Trigonal Mg2Al2Te4Se from first principles

Mg2Al2Te4Se was modelled from Mg2Al2S4Se (P-3m1; itself a constructed crystal) by replacing S by Te.

Our DFT code relaxed the cell in rVV10, with our DFT code's soft PAW datasets, plane waves to 420 eV, Gaussian smearing of 0.1 eV. A copy was also relaxed with the hybrid HSE06+D3(BJ) (our DFT code) and the machine-learned potential PET-OMAD-S+D3(BJ).

Computing times, on virtual CPUs of a shared AMD EPYC server
Method | k-points | One run
rVV10 (our DFT code) | 8×8×2 | 28 s on 1 CPU
r2SCAN+D3(BJ) (VASP) | 8×8×2 | not given
mBEEF (VASP) | 8×8×2 | not given
DD-RSH-CAM (VASP) | 4×4×1 | not given
HSE06+D3(BJ) (our DFT code) | 8×8×2 | 48 s on 4 CPUs
PET-OMAD-S+D3(BJ) | n/a | under 1 s on 1 CPU
One run is the wall time to compute the 9-atom cell from scratch, at fixed geometry with those k-points, plus any analysis of its bands, orbitals and charges, which differs between methods. One run of DD-RSH-CAM (VASP) leaves out the run for its permittivity.

Spin-orbit coupling is left out of the properties listed below, though the crystal holds Te. HSE06+D3(BJ) (our DFT code): In tests on layered crystals, this functional made a layer's own lattice about 1% too small, and put the layers about 3% too close. The geometry comes from the rVV10 functional, which tends to make lattice constants too large, by up to about 3%.

The crystal is trigonal, P-3m1 (No. 164), with a = 4.204 Å, c = 17.286 Å. Its sites are Mg 2d (1/3, 2/3, 0.0905); Al 2d (2/3, 1/3, 0.3278); Te 2d (1/3, 2/3, 0.3992), 2d (2/3, 1/3, 0.1803); Se 1a (0, 0, 0).

Band gap (eV): rVV10 gives 0.69, HSE06+D3(BJ) gives 1.43
Formation energy (eV/atom): rVV10 gives −0.666, HSE06+D3(BJ) gives −0.792, PET-OMAD-S+D3(BJ) gives −0.603
Volume per atom (Å³): rVV10 gives 29.40, HSE06+D3(BJ) gives 26.86, PET-OMAD-S+D3(BJ) gives 26.62
Bulk modulus (GPa): rVV10 gives 33, HSE06+D3(BJ) gives 40, PET-OMAD-S+D3(BJ) gives 41
Harmonic-mean electron mass (m_e): rVV10 gives 0.127, HSE06+D3(BJ) gives 0.292

In rVV10 the gap is direct; the valence edge is mainly Te p.

At 0 K, rVV10 finds no imaginary vibration at the zone centre.